Relaxed structures from a DFT study of interstitial N at the Σ3 (112)[1-10] symmetric tilt grain boundary in CsCl-type NiAl

They can include metastable forms and reference structures, such as a clean host or a free molecule. Learned potentials proposed many of the starting structures, and made any amorphous part.

A bicrystal and its third vector (Al88NNi88), relaxed in r2SCAN:
177
Lattice="8.0999 4.9602 0 -8.0999 4.9602 0 0 0 26.008" pbc="T T T"
Al -1.013 0.85 0
Ni -5.063 3.336 0
Ni -1.013 3.336 0
Ni 3.037 3.331 0
Al -5.063 5.809 0
Al -1.013 5.811 0
Al 3.037 5.809 0
Ni -1.013 8.296 0
Al -3.038 2.495 1.306
Al 1.011 2.496 1.306
Ni -7.088 4.939 1.261
Ni -3.038 4.939 1.261
Ni 1.013 4.943 1.263
Ni 5.061 4.942 1.263
Al -3.037 7.456 1.306
Al 1.012 7.455 1.306
Ni -1.012 1.661 2.354
Al -5.063 4.15 2.382
Al -1.013 4.152 2.384
Al 3.037 4.15 2.385
Ni -5.063 6.619 2.354
Ni -1.014 6.621 2.354
Ni 3.037 6.619 2.353
Al -1.013 9.112 2.384
Al 1.01 0.843 3.559
Ni -3.04 3.341 3.582
Ni 1.01 3.341 3.583
Ni 5.064 3.341 3.582
Al -3.036 5.803 3.559
Al 1.013 5.804 3.564
Al 5.061 5.804 3.564
Ni 1.014 8.301 3.582
Al -1.014 2.503 4.727
Al 3.037 2.502 4.725
Ni -5.063 4.992 4.724
Ni -1.013 4.988 4.735
Ni 3.037 4.985 4.737
Ni 7.087 4.988 4.735
Al -1.011 7.462 4.726
Al 3.037 7.462 4.73
Ni 1.012 1.68 5.879
Al -3.042 4.155 5.913
Al 1.012 4.156 5.913
Al 5.062 4.156 5.912
Ni -3.037 6.639 5.879
Ni 1.013 6.648 5.887
Ni 5.061 6.647 5.888
Al 1.016 9.116 5.913
Al -1.01 0.831 7.063
Ni -5.063 3.301 7.103
Ni -1.015 3.303 7.093
Ni 3.037 3.3 7.085
Al -5.063 5.79 7.068
Al -1.015 5.791 7.063
Al 3.037 5.79 7.075
Ni -1.01 8.264 7.092
Al 1.011 2.479 8.242
Ni -7.084 4.959 8.246
Ni -3.042 4.959 8.247
Ni 0.997 4.961 8.246
Ni 5.077 4.961 8.245
Al -3.037 7.439 8.241
Al -3.045 2.484 8.258
Al 1.019 7.444 8.258
Ni -1.017 1.639 9.393
Al -5.063 4.139 9.428
Al -1.024 4.139 9.412
Al 3.037 4.128 9.392
Ni -5.062 6.617 9.411
Ni -1.009 6.6 9.393
Ni 3.038 6.579 9.435
Al -1.002 9.1 9.411
Al 1.002 0.828 10.606
Ni -3.028 3.332 10.635
Ni 0.975 3.307 10.591
Ni 5.099 3.306 10.589
Al -3.028 5.788 10.606
Al 0.993 5.802 10.589
Al 5.082 5.801 10.588
Ni 1.002 8.293 10.634
Ni 3.037 5.087 11.63
Al 3.036 2.424 11.672
Al -1.017 2.474 11.684
Ni -5.063 4.995 11.742
Ni -0.985 4.978 11.733
Ni 7.06 4.979 11.732
Al -1.008 7.434 11.684
Al 3.037 7.479 11.694
Ni 0.9 1.581 13.003
N 3.04 3.784 13.004
Al -3.031 4.113 13.004
Al 1.01 4.089 13.003
Al 5.066 4.089 13.004
Ni -2.926 6.541 13.002
Ni 0.979 6.598 13.003
Ni 5.095 6.599 13.001
Al 1.005 9.073 13.003
Al 3.037 2.423 14.335
Al -1.018 2.473 14.323
Ni -5.063 4.993 14.264
Ni -0.986 4.977 14.273
Ni 7.059 4.977 14.273
Al -1.009 7.433 14.324
Al 3.037 7.479 14.314
Ni 3.036 5.087 14.378
Al 1.002 0.828 15.4
Ni -3.028 3.333 15.373
Ni 0.975 3.306 15.417
Ni 5.099 3.306 15.417
Al -3.028 5.788 15.401
Al 0.992 5.801 15.419
Al 5.082 5.801 15.418
Ni 1.002 8.293 15.372
Ni -1.017 1.641 16.614
Al -5.063 4.139 16.579
Al -1.024 4.14 16.595
Al 3.037 4.127 16.616
Ni -5.064 6.617 16.596
Ni -1.01 6.6 16.615
Ni 3.036 6.579 16.573
Al -1.002 9.099 16.595
Al -3.045 2.484 17.749
Al 1.019 7.445 17.749
Al 1.011 2.479 17.766
Ni -7.084 4.959 17.761
Ni -3.042 4.959 17.761
Ni 0.997 4.961 17.763
Ni 5.077 4.961 17.762
Al -3.037 7.439 17.766
Al -1.01 0.832 18.944
Ni -5.063 3.301 18.904
Ni -1.016 3.304 18.916
Ni 3.037 3.3 18.923
Al -5.063 5.79 18.939
Al -1.016 5.792 18.944
Al 3.037 5.79 18.933
Ni -1.011 8.264 18.915
Ni 1.012 1.679 20.128
Al -3.042 4.155 20.095
Al 1.012 4.155 20.095
Al 5.062 4.155 20.095
Ni -3.038 6.639 20.129
Ni 1.013 6.647 20.12
Ni 5.061 6.647 20.12
Al 1.016 9.115 20.094
Al -1.015 2.501 21.282
Al 3.037 2.501 21.283
Ni -5.063 4.991 21.283
Ni -1.013 4.988 21.271
Ni 3.037 4.985 21.27
Ni 7.087 4.988 21.271
Al -1.012 7.462 21.281
Al 3.037 7.461 21.277
Al 1.01 0.842 22.449
Ni -3.04 3.34 22.426
Ni 1.01 3.34 22.425
Ni 5.064 3.34 22.425
Al -3.036 5.802 22.449
Al 1.013 5.803 22.444
Al 5.061 5.803 22.444
Ni 1.014 8.3 22.425
Al -5.063 4.15 23.625
Al -1.013 4.152 23.623
Al 3.037 4.15 23.623
Al -1.013 9.112 23.623
Ni -1.012 1.661 23.654
Ni -5.063 6.619 23.654
Ni -1.013 6.621 23.653
Ni 3.037 6.619 23.654
Al -3.038 2.495 24.702
Al 1.011 2.496 24.703
Ni -7.088 4.939 24.747
Ni -3.038 4.939 24.747
Ni 1.013 4.943 24.745
Ni 5.061 4.942 24.745
Al -3.037 7.456 24.703
Al 1.012 7.455 24.702

A bicrystal and its third vector (Al44NNi44), relaxed in r2SCAN:
89
Lattice="4.05 4.9602 0.0001 -4.05 4.9602 0.0001 0.0001 0.0004 26.0423" pbc="T T T"
Ni -1.012 3.312 0.001
Al -1.012 5.788 0.001
Al 3.037 5.79 0.001
Ni -1.012 8.275 0.002
Al 1.013 2.478 1.307
Ni -3.037 4.924 1.263
Ni 1.012 4.923 1.263
Al 1.012 7.438 1.307
Ni -1.012 1.646 2.352
Al -1.012 4.134 2.384
Al 3.038 4.136 2.388
Ni -1.012 6.602 2.356
Ni 1.01 3.324 3.583
Al -3.04 5.788 3.562
Al 1.015 5.788 3.562
Ni 1.015 8.284 3.583
Al -1.012 2.491 4.73
Ni -1.012 4.978 4.729
Ni 3.038 4.976 4.736
Al -1.012 7.451 4.722
Ni 1.014 1.674 5.884
Al -3.038 4.148 5.911
Al 1.013 4.148 5.911
Ni 1.011 6.634 5.884
Ni -1.012 3.307 7.096
Al -1.012 5.789 7.067
Al 3.038 5.787 7.064
Ni -1.012 8.252 7.079
Al 1.007 2.482 8.244
Ni -3.035 4.965 8.243
Ni 1.01 4.965 8.243
Al 1.018 7.443 8.245
Ni -1.013 1.612 9.416
Al -1.013 4.142 9.416
Al 3.038 4.126 9.385
Ni -1.012 6.622 9.409
Ni 0.994 3.324 10.594
Al -3.017 5.804 10.595
Al 0.992 5.804 10.595
Ni 1.031 8.284 10.596
Ni 3.038 5.066 11.63
Al -1.012 2.502 11.69
Al -1.012 7.386 11.681
Ni -1.012 4.981 11.754
Ni 0.938 1.58 13.022
N 3.031 3.778 13.023
Al -3.031 4.081 13.022
Al 1.004 4.081 13.022
Ni 1.087 6.542 13.023
Ni -1.012 4.98 14.292
Al -1.012 2.501 14.355
Ni 3.038 5.066 14.415
Al -1.012 7.386 14.364
Ni 1.031 8.284 15.449
Ni 0.995 3.324 15.451
Al -3.017 5.804 15.451
Al 0.993 5.804 15.451
Ni -1.013 1.611 16.629
Al -1.012 4.142 16.629
Ni -1.012 6.622 16.636
Al 3.038 4.126 16.66
Al 1.007 2.482 17.801
Ni -3.035 4.964 17.802
Ni 1.011 4.964 17.802
Al 1.018 7.442 17.8
Ni -1.012 3.306 18.949
Al -1.012 5.788 18.979
Al 3.038 5.786 18.981
Ni -1.012 8.251 18.966
Al -3.037 4.147 20.134
Al 1.013 4.147 20.134
Ni 1.014 1.673 20.161
Ni 1.011 6.633 20.161
Al -1.012 2.49 21.315
Ni -1.012 4.977 21.316
Ni 3.038 4.976 21.309
Al -1.012 7.451 21.323
Ni 1.01 3.323 22.462
Al -3.04 5.787 22.484
Al 1.015 5.787 22.484
Ni 1.015 8.284 22.462
Ni -1.012 1.646 23.692
Al -1.012 4.134 23.661
Al 3.038 4.135 23.658
Ni -1.012 6.602 23.688
Al 1.014 2.477 24.738
Al 1.012 7.437 24.738
Ni -3.037 4.923 24.783
Ni 1.013 4.923 24.783

A bicrystal and its third vector (Al22NNi22), relaxed in r2SCAN:
45
Lattice="4.05 0 0 0 4.9602 0.0001 0 0.0005 26.1245" pbc="T T T"
Al 3.038 0.818 0
Ni 3.038 3.302 0
Al 1.013 2.47 1.306
Ni 1.012 4.914 1.261
Ni 3.038 1.634 2.351
Al 3.037 4.127 2.384
Al 1.013 0.823 3.559
Ni 1.012 3.32 3.582
Ni 3.038 0.017 4.725
Al 3.037 2.489 4.723
Ni 1.012 1.671 5.882
Al 1.013 4.148 5.911
Al 3.037 0.831 7.063
Ni 3.038 3.301 7.077
Ni 1.012 0.015 8.25
Al 1.012 2.485 8.235
Ni 3.037 1.634 9.426
Al 3.037 4.134 9.38
Al 1.013 0.878 10.61
Ni 1.012 3.352 10.56
Ni 3.038 0.11 11.645
Al 3.038 2.478 11.698
Ni 1.012 1.506 13.062
N 3.033 3.805 13.062
Al 1.011 4.023 13.062
Al 3.038 2.478 14.426
Ni 3.038 0.11 14.48
Al 1.013 0.878 15.515
Ni 1.012 3.352 15.565
Ni 3.037 1.634 16.699
Al 3.037 4.133 16.745
Ni 1.013 0.014 17.875
Al 1.013 2.485 17.889
Ni 3.038 3.301 19.048
Al 3.038 0.831 19.062
Ni 1.013 1.67 20.243
Al 1.013 4.148 20.213
Ni 3.038 0.017 21.4
Al 3.038 2.489 21.402
Ni 1.013 3.32 22.543
Al 1.013 0.823 22.566
Al 3.038 4.127 23.741
Ni 3.037 1.634 23.773
Al 1.013 2.469 24.818
Ni 1.013 4.913 24.864
